Relaxed structures: Cmcm ZrGe2(021) on P-3m1 Ag2BaS2(0001)

3 cells of ZrGe2(021) on 6 of Ag2BaS2(0001), with [1-12] along [11-20]; the film is strained by +2.6% and −0.7% in the plane and −0.3% along its normal. The learned potential PET-MAD placed the film on the substrate, for up to three pairs of terminations. DFT then relaxed up to 6 Å on each side of the interface, with the rest of the substrate held and the rest of the film rigid, and the same atoms of each slab alone.

The interface (48 Ag, 24 Ba, 48 Ge, 48 S and 24 Zr atoms), relaxed in r2SCAN+rVV10:
192
Lattice="-8.7052 0 0 2.1763 -11.3084 0 0 0 56" pbc="T T F"
Ag -4.351 -10.053 7.516
Ag 0.002 -10.053 7.516
Ag -6.527 -6.284 7.516
Ag -2.175 -6.284 7.516
Ag -4.351 -2.514 7.516
Ag 0.002 -2.514 7.516
S -6.528 -8.796 7.989
S -2.175 -8.796 7.989
S -4.351 -5.026 7.989
S 0.001 -5.026 7.989
S -6.528 -1.257 7.989
S -2.175 -1.257 7.989
Ba -4.35 -7.539 9.918
Ba 0.002 -7.539 9.918
Ba -6.527 -3.769 9.918
Ba -2.174 -3.769 9.918
Ba -8.703 0 9.918
Ba -4.35 0 9.918
S -4.35 -10.053 11.761
S 0.002 -10.053 11.761
S -6.526 -6.284 11.761
S -2.174 -6.284 11.761
S -4.35 -2.514 11.761
S 0.002 -2.514 11.761
Ag -6.529 -8.795 12.645
Ag -2.176 -8.795 12.645
Ag -4.353 -5.026 12.645
Ag 0 -5.026 12.645
Ag -6.529 -1.256 12.645
Ag -2.176 -1.256 12.645
Ag -4.353 -10.052 14.425
Ag 0 -10.052 14.425
Ag -6.529 -6.282 14.425
Ag -2.176 -6.282 14.425
Ag -4.353 -2.513 14.425
Ag 0 -2.513 14.425
S -6.529 -8.795 15.293
S -2.176 -8.795 15.293
S -4.353 -5.026 15.293
S 0 -5.026 15.293
S -6.529 -1.256 15.293
S -2.176 -1.256 15.293
Ba -4.353 -7.539 17.137
Ba 0 -7.539 17.137
Ba -6.529 -3.769 17.137
Ba -2.176 -3.769 17.137
Ba -4.353 0 17.137
Ba 0 0 17.137
S -4.353 -10.052 18.98
S 0 -10.052 18.98
S -6.529 -6.282 18.98
S -2.176 -6.282 18.98
S -4.353 -2.513 18.98
S 0 -2.513 18.98
Ag -6.529 -8.795 19.848
Ag -2.176 -8.795 19.848
Ag -4.353 -5.026 19.848
Ag 0 -5.026 19.848
Ag -6.529 -1.256 19.848
Ag -2.176 -1.256 19.848
Ag -4.353 -10.052 21.628
Ag 0 -10.052 21.628
Ag -6.529 -6.282 21.628
Ag -2.176 -6.282 21.628
Ag -4.353 -2.513 21.628
Ag 0 -2.513 21.628
S -6.529 -8.795 22.496
S -2.176 -8.795 22.496
S -4.353 -5.026 22.496
S 0 -5.026 22.496
S -6.529 -1.256 22.496
S -2.176 -1.256 22.496
Ba -4.353 -7.539 24.339
Ba 0 -7.539 24.339
Ba -6.529 -3.769 24.339
Ba -2.176 -3.769 24.339
Ba -4.353 0 24.339
Ba 0 0 24.339
S -4.353 -10.052 26.183
S 0 -10.052 26.183
S -6.529 -6.282 26.183
S -2.176 -6.282 26.183
S -4.353 -2.513 26.183
S 0 -2.513 26.183
Ag -6.529 -8.795 27.051
Ag -2.176 -8.795 27.051
Ag -4.353 -5.026 27.051
Ag 0 -5.026 27.051
Ag -6.529 -1.256 27.051
Ag -2.176 -1.256 27.051
Ag -4.353 -10.052 28.831
Ag 0 -10.052 28.831
Ag -6.529 -6.282 28.831
Ag -2.176 -6.282 28.831
Ag -4.353 -2.513 28.831
Ag 0 -2.513 28.831
S -6.533 -8.839 29.722
S -2.231 -8.787 29.66
S -4.34 -5.021 29.73
S 0.013 -5.008 29.663
S -6.533 -1.247 29.711
S -2.118 -1.241 29.729
Ba -0.072 -7.533 31.428
Ba -2.147 -11.272 31.501
Ba -6.53 -3.768 31.523
Ba -2.107 -3.767 31.547
Ba -4.397 -7.564 31.627
Ba -8.627 -0.012 31.705
S -6.675 -6.28 33.173
S -4.262 -2.471 33.203
S 0.022 -9.994 33.312
S -2.225 -6.251 33.351
S -4.202 -10.083 33.51
S -0.063 -2.596 33.874
Ag -2.142 -8.895 34.469
Ag -4.04 -4.817 34.454
Ag -2.256 -1.138 34.513
Ag 0.013 -5.29 34.55
Ag 1.27 -8.324 34.673
Ag -6.229 -2.128 34.698
Ge -4.847 -11.278 35.788
Ge -6.289 -4.482 35.868
Ge -5.403 -7.802 36.035
Ge -1.682 -7.042 36.329
Ge -2.622 -3.248 36.332
Ge -1.097 -10.759 36.37
Zr 0.187 -2.623 36.642
Zr 1.69 -10.168 37.111
Zr 0.96 -6.457 37.236
Zr -3.407 -9.324 37.339
Zr -4.903 -1.746 37.321
Zr -4.165 -5.627 37.386
Ge -1.351 -4.906 37.861
Ge -2.061 -1.197 37.903
Ge -0.615 -8.729 37.979
Ge -6.594 -4.115 38.334
Ge -7.317 -0.463 38.354
Ge -5.832 -7.977 38.471
Ge -2.821 -11.168 39.306
Ge -3.485 -7.398 39.313
Ge -4.268 -3.611 39.283
Ge 0.573 -10.445 39.718
Ge -0.858 -2.878 39.653
Ge -0.181 -6.661 39.754
Zr -5.393 -9.867 40.427
Zr -6.133 -6.038 40.42
Zr -6.842 -2.268 40.425
Zr -1.714 -8.978 40.715
Zr -2.447 -5.181 40.688
Zr -3.163 -1.43 40.684
Ge 1.014 -8.369 41.389
Ge 0.289 -4.6 41.389
Ge -0.437 -0.83 41.389
Ge -4.283 -7.628 41.778
Ge -5.009 -3.858 41.778
Ge -5.734 -0.089 41.778
Ge -1.208 -10.811 42.69
Ge -1.934 -7.041 42.69
Ge -2.659 -3.272 42.69
Ge -6.507 -10.071 43.078
Ge -7.233 -6.301 43.078
Ge -7.958 -2.532 43.078
Zr -3.775 -9.467 43.76
Zr -4.501 -5.697 43.76
Zr -5.226 -1.928 43.76
Zr -0.096 -8.613 43.994
Zr -0.821 -4.843 43.994
Zr -1.547 -1.074 43.994
Ge -6.054 -8.011 44.739
Ge -6.779 -4.241 44.739
Ge -7.505 -0.472 44.739
Ge -2.03 -11.042 45.201
Ge -2.756 -7.273 45.201
Ge -3.481 -3.503 45.201
Ge 0.345 -10.473 46.011
Ge -0.38 -6.704 46.011
Ge -1.106 -2.934 46.011
Ge -4.799 -9.717 46.591
Ge -5.525 -5.948 46.591
Ge -6.25 -2.178 46.591
Zr -2.021 -9.055 47.158
Zr -2.746 -5.285 47.158
Zr -3.471 -1.516 47.158
Zr 1.547 -8.25 47.33
Zr 0.821 -4.481 47.33
Zr 0.096 -0.711 47.33
Ge -4.453 -7.705 48.151
Ge -5.178 -3.935 48.151
Ge -5.904 -0.166 48.151
Ge 0.124 -10.523 48.472
Ge -0.602 -6.754 48.472
Ge -1.327 -2.984 48.472

The strained slab of Cmcm ZrGe2(021) alone (48 Ge and 24 Zr atoms), relaxed in r2SCAN+rVV10:
72
Lattice="-8.7052 0 0 2.1763 -11.3084 0 0 0 25.6" pbc="T T F"
Ge -5.584 -7.906 6.571
Ge -6.309 -4.137 6.571
Ge -7.035 -0.368 6.57
Ge -1.017 -10.739 6.832
Ge -1.743 -6.971 6.832
Ge -2.469 -3.198 6.831
Zr 1.687 -10.181 7.706
Zr 0.961 -6.412 7.707
Zr 0.236 -2.642 7.706
Zr -3.475 -9.369 7.883
Zr -4.2 -5.601 7.883
Zr -4.926 -1.831 7.883
Ge -0.677 -8.707 8.428
Ge -1.403 -4.937 8.425
Ge -2.128 -1.168 8.428
Ge -5.811 -7.946 9.006
Ge -6.536 -4.176 9.006
Ge -7.261 -0.407 9.005
Ge -2.741 -11.158 9.834
Ge -3.467 -7.388 9.834
Ge -4.192 -3.619 9.834
Ge 0.576 -10.43 10.289
Ge -0.15 -6.66 10.289
Ge -0.875 -2.892 10.289
Zr -5.388 -9.824 11.01
Zr -6.113 -6.055 11.01
Zr -6.839 -2.285 11.01
Zr -1.71 -8.96 11.272
Zr -2.436 -5.191 11.271
Zr -3.161 -1.421 11.272
Ge 1.025 -8.362 11.957
Ge 0.3 -4.593 11.957
Ge -0.426 -0.823 11.957
Ge -4.272 -7.62 12.346
Ge -4.998 -3.851 12.346
Ge -5.723 -0.081 12.346
Ge -1.198 -10.803 13.258
Ge -1.923 -7.034 13.258
Ge -2.649 -3.264 13.258
Ge -6.497 -10.063 13.646
Ge -7.222 -6.294 13.646
Ge -7.947 -2.524 13.646
Zr -3.764 -9.459 14.328
Zr -4.49 -5.69 14.328
Zr -5.215 -1.92 14.328
Zr -0.085 -8.605 14.562
Zr -0.81 -4.836 14.562
Zr -1.536 -1.066 14.562
Ge -6.043 -8.003 15.306
Ge -6.768 -4.234 15.306
Ge -7.494 -0.464 15.306
Ge -2.019 -11.035 15.769
Ge -2.745 -7.265 15.769
Ge -3.47 -3.496 15.769
Ge 0.356 -10.466 16.579
Ge -0.369 -6.696 16.579
Ge -1.095 -2.927 16.579
Ge -4.788 -9.71 17.159
Ge -5.514 -5.94 17.159
Ge -6.239 -2.171 17.159
Zr -2.01 -9.048 17.726
Zr -2.735 -5.278 17.726
Zr -3.461 -1.509 17.726
Zr 1.557 -8.243 17.898
Zr 0.832 -4.473 17.898
Zr 0.107 -0.704 17.898
Ge -4.442 -7.697 18.719
Ge -5.167 -3.928 18.719
Ge -5.893 -0.159 18.719
Ge 0.135 -10.516 19.04
Ge -0.591 -6.746 19.04
Ge -1.316 -2.977 19.04
